Relaxed surfaces of BiTe3Y4 (Pm-3m)

Miller indices refer to the conventional cell with roughly a = 6.2 Å. A slab's termination, or an adsorbate's site, needn't be the most stable one. Unless it was free, the lattice is the bulk crystal's, which may come from another functional.

A (100) slab (3 Bi, 9 Te and 12 Y atoms), relaxed in r2SCAN with the first 8 atoms held:
24
Lattice="6.2039 0 0 0 6.2039 0 0 0 30.8097" pbc="T T F"
Y 0 0 13.854
Te 3.102 0 13.854
Te 0 3.102 13.854
Y 3.102 3.102 13.854
Bi 0 0 16.956
Y 3.102 0 16.956
Y 0 3.102 16.956
Te 3.102 3.102 16.956
Te 3.102 0 7.357
Te 0 3.102 7.357
Y 0 0 7.872
Y 3.102 3.102 7.945
Y 3.102 0 10.556
Y 0 3.102 10.556
Bi 0 0 10.844
Te 3.102 3.102 10.872
Te 3.102 0 19.964
Te 0 3.102 19.964
Y 0 0 20.192
Y 3.102 3.102 20.165
Y 3.102 0 22.919
Y 0 3.102 22.919
Te 3.102 3.102 23.327
Bi 0 0 23.474
